Relaxed structures from a DFT study of these cases:
- C on Si's site with added H near the interface of SiO2 on the polar faces of 4H-SiC
- C on Si's site near the interface of SiO2 on the polar faces of 4H-SiC

They can include metastable forms and reference structures, such as a clean host or a free molecule. Learned potentials proposed many of the starting structures, and made any amorphous part.

A periodic cell (C91H9O63Si120, charge -1), relaxed in r2SCAN:
283
Lattice="11.0972 0 0 -0.4268 11.089 0 -0.8096 0.6209 25.9901" pbc="T T T"
C 4.06 4.633 0.495
C 4.932 1.636 0.635
C 3.169 7.624 0.619
C 7.961 1.037 0.732
C 0.97 5.299 0.719
C 6.156 6.861 0.69
C 8.275 9.025 0.696
C 2.317 10.559 0.748
C 10.85 0.109 0.757
C 1.885 2.38 0.754
C 10.015 3.049 0.777
C 7.035 3.885 0.761
C 9.178 6.063 0.802
C 0.18 8.287 0.791
C 5.303 9.815 0.773
Si 3.625 2.898 1.233
Si 2.752 5.851 1.169
Si 6.597 2.173 1.342
Si 5.742 5.125 1.284
Si 4.876 8.084 1.33
Si 1.893 8.817 1.339
Si 7.031 10.317 1.273
Si 1.46 0.659 1.379
Si 0.607 3.577 1.383
Si 8.736 4.314 1.385
Si -0.231 6.582 1.423
Si 7.851 7.319 1.35
Si 9.983 9.496 1.378
Si 4.034 11.044 1.353
Si 9.633 1.362 1.493
C 2.748 5.842 3.113
C 6.595 2.148 3.227
C 3.619 2.9 3.157
C 5.733 5.104 3.174
C 7.871 7.317 3.228
C 4.875 8.07 3.205
C 1.903 8.803 3.219
C 7.033 10.307 3.188
C 4.035 11.042 3.222
C 1.468 0.665 3.256
C 9.603 1.385 3.325
C 0.619 3.608 3.258
C 8.735 4.352 3.255
C -0.232 6.567 3.268
C 10 9.518 3.255
Si 5.31 3.385 3.838
Si 2.342 4.13 3.832
Si 4.454 6.333 3.812
Si 1.485 7.068 3.84
Si 6.583 8.566 3.849
Si 6.169 0.427 3.857
Si 3.185 1.179 3.854
Si 0.212 1.893 3.921
Si 8.298 2.629 3.888
Si 10.444 4.842 3.888
Si 7.437 5.591 3.851
Si 9.577 7.801 3.887
Si 3.606 9.314 3.855
Si 0.622 10.02 3.892
Si 8.725 10.746 3.9
C 6.173 0.418 5.75
C 5.316 3.374 5.739
C 2.348 4.146 5.738
C 7.447 5.59 5.742
C 4.483 6.311 5.688
C 1.449 7.061 5.708
C 6.567 8.557 5.742
C 3.614 9.345 5.722
C 3.183 1.181 5.756
C 0.203 1.896 5.794
C 8.298 2.629 5.768
C 10.439 4.844 5.766
C 9.574 7.805 5.768
C 0.633 10.016 5.78
C 8.723 10.751 5.779
Si 1.483 0.656 6.4
Si 9.581 1.391 6.385
Si 6.586 2.134 6.375
Si 3.606 2.906 6.382
Si 0.651 3.635 6.378
Si 8.729 4.359 6.371
Si 5.732 5.106 6.352
Si 2.779 5.919 6.408
Si -0.224 6.577 6.364
Si 7.85 7.332 6.361
Si 4.806 8.044 6.401
Si 1.96 8.745 6.416
Si 10.021 9.528 6.396
Si 7.007 10.264 6.392
Si 4.036 11.032 6.381
H 3.189 7.566 7.025
C 5.726 5.113 8.245
C -0.21 6.583 8.249
C 7.869 7.33 8.242
C 1.477 0.678 8.295
C 9.577 1.393 8.26
C 6.582 2.128 8.262
C 3.616 2.881 8.287
C 0.639 3.627 8.261
C 8.731 4.358 8.252
C 2.749 5.799 8.315
C 4.932 8.078 8.304
C 1.875 8.829 8.314
C 10.004 9.538 8.286
C 7.016 10.287 8.289
C 4.034 11.019 8.288
Si 6.991 3.861 8.839
Si 9.167 6.117 8.829
Si 3.189 7.567 8.839
Si 7.876 0.919 8.914
Si 4.881 1.648 8.936
Si 1.909 2.405 8.922
Si 10.039 3.107 8.851
Si 4.032 4.602 8.926
Si 1.052 5.341 8.919
Si 6.173 6.835 8.899
Si 0.192 8.308 8.91
Si 8.293 9.048 8.903
Si 5.316 9.787 8.93
Si 2.325 10.53 8.924
Si -0.663 11.266 8.908
C 10.05 3.096 10.718
C 6.986 3.849 10.696
C 9.161 6.12 10.684
C 7.878 0.924 10.832
C 1.907 2.413 10.837
C 4.042 4.608 10.838
C 1.046 5.344 10.834
C 6.169 6.826 10.801
C 3.192 7.57 10.811
C 0.188 8.295 10.806
C 8.293 9.047 10.806
C 5.309 9.791 10.839
C 2.328 10.531 10.817
C -0.668 11.275 10.807
C 4.88 1.652 10.874
Si 8.732 4.356 11.111
Si 1.473 0.678 11.418
Si 5.772 5.093 11.401
Si -0.26 6.563 11.408
Si 7.881 7.3 11.398
Si 1.903 8.795 11.416
Si 10.012 9.543 11.406
Si 7.018 10.281 11.448
Si 9.587 1.427 11.456
Si 6.605 2.165 11.454
Si 3.602 2.904 11.504
Si 0.604 3.625 11.463
Si 2.766 5.855 11.45
Si 4.891 8.059 11.458
Si 4.021 11.001 11.486
C 8.738 4.341 12.838
C 1.475 0.68 13.281
C 5.815 5.081 13.287
C -0.287 6.536 13.317
C 7.901 7.273 13.302
C 1.877 8.798 13.302
C 10.014 9.561 13.281
C 7.021 10.282 13.343
C 9.583 1.455 13.443
C 6.619 2.177 13.395
C 0.564 3.627 13.424
C 2.782 5.86 13.37
C 4.918 8.056 13.418
C 4.018 10.983 13.414
C 3.582 2.921 13.475
Si 7.635 5.44 13.813
Si 8.355 2.881 13.893
Si 10.195 4.795 13.866
Si 4.551 6.301 13.932
Si 1.422 7.075 13.906
Si 9.595 7.817 13.864
Si 0.618 10.045 13.896
Si 8.728 10.781 13.942
Si 6.167 0.429 13.973
Si 3.163 1.149 13.973
Si 0.224 1.876 14.004
Si 5.346 3.413 13.973
Si 2.248 4.198 14.049
Si 6.658 8.528 13.975
Si 3.555 9.217 14.038
C 8.718 4.407 15.164
H 1.263 7.15 15.354
O 9.536 7.953 15.5
O 0.671 10.213 15.549
O 6.055 0.434 15.594
O 2.957 1.032 15.61
O 5.506 3.62 15.612
O 4.783 6.163 15.569
O 6.984 8.57 15.615
O 8.732 10.528 15.581
O 0.425 1.661 15.672
O 1.997 4.479 15.674
O 3.326 8.947 15.664
Si 8.483 9.016 16.143
Si 1.53 0.547 16.231
H 8.698 4.447 16.25
Si 5.182 4.913 16.531
H 10.39 1.739 17.091
Si 2.399 5.133 17.107
O 2.441 6.749 17.116
Si 3.078 8.246 17.117
Si 6.215 0.751 17.151
O 7.439 1.792 17.323
O 3.88 4.571 17.43
O 6.274 5.281 17.663
O 8.749 8.969 17.714
O 4.878 1.458 17.754
O 4.541 8.178 17.794
O 1.223 11.507 17.836
O 6.075 10.413 17.881
O 10.008 1.531 17.957
O 2.093 9.106 18.078
O 1.496 4.581 18.335
Si 8.6 2.157 18.386
O 8.721 3.779 18.523
Si 5.573 9.069 18.643
O 8.946 6.487 18.704
Si 8.386 7.994 18.945
Si 1.477 10.327 18.946
O 6.774 8.069 19.056
Si 4.552 2.217 19.152
O 2.989 2.602 19.291
Si 5.88 5.04 19.257
O 5.487 3.485 19.424
Si 8.699 5.082 19.487
Si 1.878 3.706 19.659
H 4.831 5.936 19.733
O 0.061 10.015 19.651
O 8.151 1.457 19.778
O 4.843 9.552 19.987
O 7.225 5.234 20.141
O 0.523 3 20.2
O 2.499 10.673 20.178
O 4.966 1.163 20.297
O 9.043 8.591 20.282
O 9.8 4.875 20.645
Si 4.053 10.766 20.68
Si 10.088 9.696 20.82
O 2.43 4.657 20.881
Si 8.663 1.171 21.279
Si -0.52 3.608 21.298
O 9.251 10.994 21.306
O 9.516 2.482 21.725
O 1.045 6.705 21.748
O -0.234 9.031 22.077
O 7.345 0.935 22.208
Si 1.649 5.257 22.178
O 4.518 10.669 22.229
O 0.408 4.224 22.497
Si 0.19 7.641 22.76
Si 5.62 11.528 23.073
O 9.96 6.797 23.196
O 2.53 5.525 23.505
O 5.219 1.581 23.825
O 1.141 7.918 24.043
O 8.837 4.454 24.088
O 4.093 3.703 24.205
O 9.768 2.03 24.311
O 5.078 5.991 24.301
O 3.933 8.181 24.259
O 6.672 8.253 24.268
O 2.383 10.114 24.324
O 8.705 10.378 24.326
O 6.161 10.658 24.305
O -0.002 11.236 24.324
O 2.621 1.579 24.355
Si 9.585 5.875 24.467
Si 3.676 5.179 24.607
Si 4.07 2.21 24.747
Si 5.319 7.514 24.817
Si 2.441 8.561 24.767
Si 7.314 9.672 24.838
Si 1.497 11.318 24.901
Si 9.633 11.625 24.888
Si 8.802 3.119 25.044
O 7.45 2.135 25.319
O -0.098 5.668 25.276
O 8.53 6.754 25.339
H 0.993 3.012 25.649
H 6.263 4.489 25.657
H -0.651 8.867 25.686
H 4.465 10.446 25.671

A periodic cell (C91H9O63Si120, charge +1), relaxed in r2SCAN:
283
Lattice="11.0972 0 0 -0.4268 11.089 0 -0.8096 0.6209 25.9901" pbc="T T T"
C 4.057 4.636 0.498
C 4.928 1.635 0.638
C 3.167 7.626 0.619
C 7.956 1.042 0.728
C 1.882 2.383 0.748
C 0.967 5.303 0.718
C 6.153 6.865 0.694
C 8.272 9.028 0.694
C 2.313 10.561 0.747
C 10.846 0.113 0.753
C 10.008 3.053 0.775
C 7.027 3.892 0.771
C 9.179 6.068 0.807
C 0.179 8.29 0.793
C 5.299 9.817 0.776
Si 3.622 2.899 1.219
Si 2.75 5.854 1.156
Si 6.59 2.176 1.335
Si 5.732 5.132 1.283
Si 7.849 7.323 1.341
Si 4.873 8.086 1.32
Si 1.891 8.819 1.327
Si 7.03 10.322 1.256
Si 4.029 11.045 1.346
Si 1.455 0.662 1.363
Si 0.6 3.58 1.368
Si 8.733 4.318 1.378
Si -0.23 6.586 1.422
Si 9.979 9.5 1.362
Si 9.63 1.366 1.48
C 2.747 5.844 3.121
C 1.465 0.669 3.249
C 6.59 2.154 3.227
C 3.616 2.899 3.153
C 5.723 5.115 3.192
C 7.869 7.321 3.232
C 4.872 8.075 3.214
C 1.9 8.806 3.223
C 9.996 9.521 3.249
C 7.03 10.312 3.186
C 4.031 11.038 3.232
C 9.598 1.389 3.32
C 0.614 3.609 3.252
C 8.731 4.358 3.256
C -0.227 6.572 3.281
Si 6.168 0.432 3.845
Si 3.18 1.181 3.841
Si 5.305 3.388 3.831
Si 2.336 4.124 3.805
Si 7.434 5.595 3.845
Si 4.444 6.344 3.813
Si 1.491 7.072 3.836
Si 6.586 8.573 3.826
Si 3.599 9.312 3.845
Si 0.207 1.895 3.906
Si 8.296 2.634 3.877
Si 10.441 4.844 3.879
Si 9.577 7.805 3.877
Si 0.614 10.028 3.864
Si 8.725 10.752 3.882
C 6.169 0.422 5.746
C 5.31 3.385 5.739
C 2.339 4.121 5.723
C 7.438 5.597 5.743
C 4.448 6.353 5.74
C 1.487 7.072 5.739
C 6.577 8.569 5.747
C 3.181 1.176 5.751
C 0.201 1.895 5.786
C 8.296 2.632 5.764
C 10.44 4.848 5.763
C 9.578 7.808 5.766
C 3.592 9.317 5.753
C 0.616 10.03 5.766
C 8.726 10.756 5.768
Si 4.858 8.091 6.332
Si 1.48 0.667 6.394
Si 9.581 1.398 6.376
Si 6.587 2.144 6.369
Si 3.611 2.894 6.376
Si 0.636 3.625 6.371
Si 8.726 4.36 6.367
Si 5.73 5.112 6.357
Si 2.749 5.835 6.36
Si -0.224 6.575 6.364
Si 7.861 7.325 6.359
Si 1.893 8.796 6.371
Si 10.007 9.531 6.389
Si 7.022 10.289 6.372
Si 4.036 11.039 6.371
C 8.731 4.357 8.248
C 5.726 5.108 8.246
C -0.215 6.577 8.245
C 7.863 7.333 8.24
C 1.488 0.661 8.289
C 9.59 1.395 8.253
C 6.586 2.129 8.259
C 3.613 2.884 8.281
C 0.641 3.615 8.254
C 2.739 5.796 8.264
C 4.899 8.035 8.276
C 1.902 8.787 8.27
C 10.013 9.536 8.278
C 7.058 10.301 8.271
C 4.043 11.03 8.277
Si 6.998 3.857 8.844
Si 9.164 6.109 8.833
Si 7.898 0.945 8.921
Si 4.885 1.67 8.944
Si 1.911 2.395 8.928
Si 10.04 3.106 8.855
Si 4.036 4.594 8.927
Si 1.028 5.322 8.916
Si 6.199 6.795 8.914
Si 3.049 7.476 8.918
Si 0.182 8.298 8.905
Si 8.311 9.043 8.913
Si 5.394 9.942 8.929
Si 2.336 10.518 8.923
Si -0.658 11.265 8.912
H 4.479 8.48 9.203
C 10.052 3.095 10.717
C 6.986 3.849 10.694
C 9.161 6.119 10.682
C 7.883 0.926 10.83
C 1.909 2.408 10.834
C 4.038 4.608 10.83
C 1.049 5.339 10.825
C 6.167 6.83 10.798
C 3.186 7.56 10.814
C 0.192 8.294 10.794
C 8.298 9.046 10.804
C 5.318 9.793 10.819
C 2.332 10.521 10.806
C -0.665 11.274 10.803
C 4.882 1.653 10.871
Si 8.734 4.354 11.118
Si 1.473 0.675 11.42
Si 5.771 5.087 11.408
Si -0.259 6.56 11.413
Si 7.888 7.3 11.408
Si 1.89 8.801 11.432
Si 10.017 9.545 11.411
Si 9.592 1.428 11.468
Si 6.608 2.166 11.466
Si 3.599 2.899 11.515
Si 0.603 3.618 11.471
Si 2.76 5.831 11.473
Si 4.906 8.056 11.487
Si 7.035 10.285 11.459
Si 4.02 11.006 11.493
C 8.739 4.338 12.841
C 1.479 0.676 13.274
C 5.816 5.08 13.282
C -0.285 6.534 13.312
C 7.901 7.271 13.299
C 1.879 8.795 13.301
C 10.018 9.559 13.278
C 7.022 10.281 13.34
C 9.586 1.453 13.443
C 6.62 2.177 13.395
C 0.565 3.625 13.42
C 2.783 5.859 13.371
C 4.918 8.057 13.412
C 4.021 10.98 13.407
C 3.583 2.92 13.473
Si 7.637 5.437 13.819
Si 8.357 2.879 13.902
Si 10.195 4.792 13.871
Si 4.554 6.296 13.941
Si 1.419 7.073 13.914
Si 9.597 7.816 13.869
Si 0.619 10.046 13.902
Si 8.732 10.779 13.949
Si 6.169 0.429 13.982
Si 3.164 1.146 13.977
Si 0.229 1.873 14.009
Si 5.348 3.412 13.982
Si 6.665 8.528 13.981
Si 3.553 9.218 14.049
Si 2.245 4.194 14.062
C 8.719 4.408 15.167
H 1.26 7.15 15.36
O 9.536 7.951 15.497
O 0.673 10.214 15.545
O 6.05 0.431 15.593
O 2.962 1.023 15.605
O 5.512 3.628 15.609
O 4.795 6.166 15.565
O 6.986 8.567 15.61
O 8.733 10.522 15.578
O 0.437 1.662 15.665
O 1.987 4.483 15.672
O 3.326 8.938 15.659
Si 1.535 0.546 16.242
Si 8.485 9.012 16.155
H 8.699 4.448 16.253
Si 5.185 4.916 16.541
H 10.407 1.77 17.121
Si 2.393 5.132 17.116
O 2.438 6.748 17.102
Si 3.079 8.244 17.128
Si 6.22 0.745 17.16
O 7.448 1.782 17.312
O 3.875 4.567 17.418
O 6.274 5.286 17.667
O 8.753 8.964 17.719
O 4.883 1.451 17.756
O 4.544 8.175 17.79
O 1.226 11.508 17.839
O 6.082 10.399 17.869
O 10.01 1.525 17.967
O 2.09 9.11 18.072
O 1.493 4.576 18.338
Si 8.599 2.155 18.389
O 8.72 3.777 18.511
Si 5.578 9.063 18.646
O 8.95 6.483 18.698
Si 8.389 7.986 18.953
Si 1.475 10.326 18.953
O 6.777 8.061 19.055
Si 4.556 2.213 19.157
O 2.994 2.602 19.285
Si 5.886 5.038 19.267
O 5.493 3.481 19.415
Si 8.705 5.077 19.484
O 0.056 10.016 19.648
Si 1.88 3.698 19.664
H 4.833 5.931 19.739
O 8.142 1.457 19.778
O 4.844 9.552 19.984
O 7.234 5.231 20.143
O 0.528 2.988 20.206
O 2.499 10.668 20.181
O 4.967 1.161 20.304
O 9.045 8.585 20.288
O 9.809 4.869 20.637
Si 4.053 10.762 20.68
Si 10.086 9.698 20.82
O 2.43 4.654 20.883
Si 8.66 1.171 21.277
Si -0.519 3.602 21.297
O 9.246 10.993 21.307
O 9.512 2.481 21.728
O 1.048 6.707 21.751
O -0.23 9.04 22.079
O 7.346 0.931 22.215
Si 1.644 5.255 22.174
O 4.517 10.66 22.231
O 0.404 4.225 22.5
Si 0.191 7.647 22.752
Si 5.618 11.522 23.067
O 9.96 6.806 23.198
O 2.526 5.521 23.509
O 5.216 1.571 23.83
O 1.136 7.92 24.048
O 8.824 4.468 24.095
O 4.105 3.705 24.219
O 9.762 2.037 24.312
O 5.081 5.991 24.31
O 3.934 8.183 24.264
O 6.677 8.247 24.274
O 2.388 10.119 24.328
O 8.706 10.377 24.327
O 6.155 10.656 24.312
O -0.005 11.239 24.324
O 2.614 1.589 24.36
Si 9.586 5.884 24.462
Si 3.676 5.181 24.597
Si 4.07 2.208 24.739
Si 5.319 7.515 24.811
Si 2.438 8.563 24.755
Si 7.313 9.672 24.827
Si 1.495 11.322 24.89
Si 9.628 11.629 24.874
Si 8.792 3.127 25.034
O 7.44 2.144 25.32
O -0.098 5.664 25.28
O 8.548 6.772 25.351
H 0.991 3.016 25.643
H 6.248 4.503 25.666
H -0.65 8.862 25.687
H 4.458 10.446 25.673

A periodic cell (C91H9O63Si120, net moment 1 μB), relaxed in r2SCAN:
283
Lattice="11.0972 0 0 -0.4268 11.089 0 -0.8096 0.6209 25.9901" pbc="T T T"
C 4.06 4.634 0.497
C 4.931 1.635 0.638
C 3.17 7.624 0.618
C 7.96 1.039 0.728
C 0.97 5.3 0.718
C 6.157 6.862 0.691
C 8.275 9.026 0.694
C 2.317 10.56 0.748
C 10.85 0.11 0.755
C 1.885 2.381 0.752
C 10.013 3.05 0.777
C 7.033 3.887 0.767
C 9.181 6.065 0.805
C 0.181 8.288 0.793
C 5.303 9.815 0.773
Si 3.625 2.898 1.226
Si 2.753 5.852 1.16
Si 6.595 2.174 1.339
Si 5.739 5.128 1.283
Si 7.852 7.32 1.344
Si 4.877 8.084 1.323
Si 1.894 8.818 1.332
Si 7.032 10.32 1.263
Si 1.458 0.66 1.371
Si 0.605 3.578 1.375
Si 8.737 4.315 1.382
Si -0.228 6.584 1.423
Si 9.982 9.498 1.369
Si 4.033 11.043 1.351
Si 9.632 1.363 1.487
C 2.749 5.841 3.115
C 6.594 2.15 3.228
C 3.619 2.898 3.156
C 5.73 5.108 3.183
C 7.874 7.317 3.227
C 4.877 8.071 3.207
C 1.903 8.805 3.221
C 7.033 10.31 3.185
C 4.034 11.038 3.229
C 1.468 0.667 3.253
C 9.601 1.386 3.323
C 0.618 3.608 3.255
C 8.735 4.354 3.255
C -0.226 6.569 3.276
C 9.999 9.519 3.252
Si 3.184 1.178 3.85
Si 5.309 3.385 3.836
Si 2.34 4.125 3.815
Si 7.438 5.592 3.848
Si 4.45 6.338 3.808
Si 1.493 7.07 3.836
Si 6.59 8.57 3.831
Si 3.606 9.308 3.85
Si 6.17 0.428 3.854
Si 0.209 1.894 3.915
Si 8.298 2.631 3.884
Si 10.444 4.842 3.885
Si 9.58 7.803 3.882
Si 0.618 10.025 3.874
Si 8.725 10.749 3.893
C 6.171 0.418 5.749
C 5.313 3.377 5.739
C 2.342 4.123 5.729
C 7.443 5.594 5.742
C 4.467 6.327 5.707
C 1.472 7.067 5.726
C 6.59 8.565 5.732
C 3.611 9.323 5.739
C 3.183 1.175 5.755
C 0.2 1.897 5.79
C 8.296 2.63 5.766
C 10.441 4.847 5.766
C 9.581 7.807 5.766
C 0.619 10.03 5.77
C 8.723 10.754 5.775
Si 1.48 0.668 6.401
Si 9.578 1.394 6.385
Si 6.586 2.137 6.376
Si 3.612 2.894 6.384
Si 0.639 3.628 6.379
Si 8.727 4.359 6.372
Si 5.734 5.105 6.358
Si 2.763 5.848 6.381
Si -0.224 6.576 6.37
Si 7.862 7.327 6.362
Si 4.878 8.065 6.37
Si 1.91 8.794 6.389
Si 10.009 9.531 6.397
Si 7.014 10.277 6.393
Si 4.037 11.033 6.387
H 3.188 7.563 7.039
C 5.726 5.112 8.245
C -0.214 6.583 8.249
C 7.863 7.333 8.24
C 1.477 0.675 8.293
C 9.576 1.393 8.259
C 6.581 2.128 8.261
C 3.613 2.885 8.286
C 0.641 3.628 8.26
C 8.73 4.358 8.251
C 2.753 5.822 8.298
C 4.906 8.072 8.284
C 1.891 8.813 8.297
C 10.007 9.537 8.283
C 7.015 10.283 8.287
C 4.034 11.022 8.287
Si 6.992 3.859 8.843
Si 9.162 6.115 8.833
Si 7.874 0.92 8.919
Si 4.882 1.653 8.942
Si 1.908 2.404 8.928
Si 10.037 3.107 8.855
Si 4.036 4.604 8.926
Si 1.046 5.344 8.919
Si 6.17 6.83 8.898
Si 3.187 7.568 8.921
Si 0.189 8.304 8.91
Si 8.294 9.048 8.908
Si 5.312 9.792 8.93
Si 2.329 10.532 8.924
Si -0.665 11.268 8.912
C 10.049 3.097 10.718
C 6.984 3.85 10.695
C 9.16 6.121 10.683
C 7.877 0.925 10.832
C 1.906 2.412 10.836
C 4.038 4.61 10.834
C 1.048 5.345 10.83
C 6.166 6.83 10.796
C 3.191 7.57 10.834
C 0.19 8.297 10.801
C 8.293 9.047 10.805
C 5.308 9.788 10.835
C 2.326 10.528 10.813
C -0.669 11.276 10.806
C 4.879 1.653 10.873
Si 8.731 4.356 11.115
Si 1.47 0.678 11.42
Si 5.771 5.093 11.403
Si -0.261 6.563 11.411
Si 7.881 7.301 11.401
Si 1.894 8.802 11.43
Si 10.011 9.545 11.409
Si 9.586 1.428 11.462
Si 6.604 2.166 11.46
Si 3.6 2.903 11.509
Si 0.602 3.623 11.467
Si 2.762 5.846 11.466
Si 4.9 8.062 11.474
Si 7.019 10.282 11.451
Si 4.02 11.001 11.49
C 8.737 4.341 12.84
C 1.474 0.68 13.278
C 5.814 5.082 13.284
C -0.288 6.536 13.314
C 7.899 7.273 13.3
C 1.875 8.799 13.306
C 10.014 9.561 13.28
C 7.019 10.282 13.341
C 9.582 1.455 13.443
C 6.618 2.178 13.395
C 0.563 3.628 13.422
C 2.781 5.86 13.373
C 4.917 8.057 13.419
C 4.017 10.982 13.412
C 3.581 2.922 13.473
Si 7.634 5.44 13.815
Si 8.353 2.881 13.897
Si 10.193 4.795 13.868
Si 4.552 6.3 13.938
Si 1.419 7.075 13.912
Si 9.594 7.818 13.866
Si 0.616 10.048 13.901
Si 8.727 10.781 13.945
Si 6.166 0.43 13.977
Si 3.161 1.149 13.975
Si 0.224 1.876 14.007
Si 5.345 3.414 13.977
Si 6.66 8.53 13.98
Si 3.554 9.218 14.045
Si 2.245 4.197 14.056
C 8.717 4.408 15.165
H 1.258 7.15 15.359
O 9.536 7.953 15.498
O 0.669 10.216 15.549
O 6.052 0.434 15.593
O 2.957 1.03 15.608
O 5.507 3.624 15.61
O 4.787 6.164 15.569
O 6.986 8.57 15.614
O 8.732 10.527 15.579
O 0.428 1.664 15.669
O 1.992 4.48 15.675
O 3.324 8.944 15.664
Si 8.484 9.016 16.149
Si 1.531 0.55 16.237
H 8.697 4.449 16.251
Si 5.182 4.914 16.536
H 10.395 1.753 17.101
Si 2.396 5.132 17.112
O 2.439 6.749 17.11
Si 3.077 8.245 17.124
Si 6.216 0.749 17.155
O 7.441 1.789 17.319
O 3.877 4.568 17.426
O 6.274 5.282 17.665
O 8.752 8.968 17.717
O 4.879 1.455 17.756
O 4.541 8.177 17.794
O 1.224 11.509 17.838
O 6.077 10.408 17.876
O 10.008 1.529 17.96
O 2.09 9.107 18.077
O 1.494 4.579 18.338
Si 8.599 2.156 18.387
O 8.721 3.779 18.519
Si 5.575 9.067 18.644
O 8.948 6.486 18.702
Si 8.388 7.991 18.948
Si 1.476 10.328 18.949
O 6.776 8.067 19.055
Si 4.554 2.216 19.155
O 2.991 2.601 19.29
Si 5.882 5.04 19.262
O 5.489 3.484 19.422
Si 8.702 5.081 19.486
Si 1.879 3.702 19.662
H 4.831 5.935 19.735
O 0.058 10.019 19.65
O 8.148 1.457 19.778
O 4.845 9.553 19.987
O 7.228 5.233 20.142
O 0.524 2.995 20.204
O 2.499 10.671 20.18
O 4.966 1.163 20.302
O 9.044 8.59 20.285
O 9.803 4.874 20.643
Si 4.053 10.764 20.679
Si 10.087 9.699 20.82
O 2.431 4.654 20.883
Si 8.662 1.172 21.278
Si -0.52 3.606 21.298
O 9.249 10.994 21.31
O 9.513 2.483 21.729
O 1.049 6.706 21.75
O -0.231 9.036 22.078
O 7.346 0.934 22.212
Si 1.647 5.255 22.176
O 4.516 10.665 22.23
O 0.405 4.226 22.499
Si 0.192 7.644 22.755
Si 5.62 11.524 23.069
O 9.962 6.801 23.197
O 2.529 5.521 23.508
O 5.219 1.573 23.83
O 1.139 7.919 24.045
O 8.832 4.461 24.092
O 4.102 3.703 24.214
O 9.768 2.034 24.312
O 5.081 5.99 24.305
O 3.936 8.182 24.262
O 6.677 8.248 24.271
O 2.388 10.117 24.327
O 8.708 10.377 24.326
O 6.159 10.655 24.307
O -0.002 11.237 24.325
O 2.619 1.585 24.359
Si 9.588 5.879 24.464
Si 3.678 5.179 24.602
Si 4.071 2.208 24.744
Si 5.321 7.514 24.813
Si 2.441 8.562 24.76
Si 7.316 9.671 24.831
Si 1.498 11.319 24.896
Si 9.632 11.626 24.881
Si 8.798 3.123 25.039
O 7.447 2.14 25.319
O -0.095 5.664 25.278
O 8.545 6.764 25.346
H 0.994 3.013 25.646
H 6.257 4.495 25.662
H -0.649 8.863 25.687
H 4.462 10.447 25.671
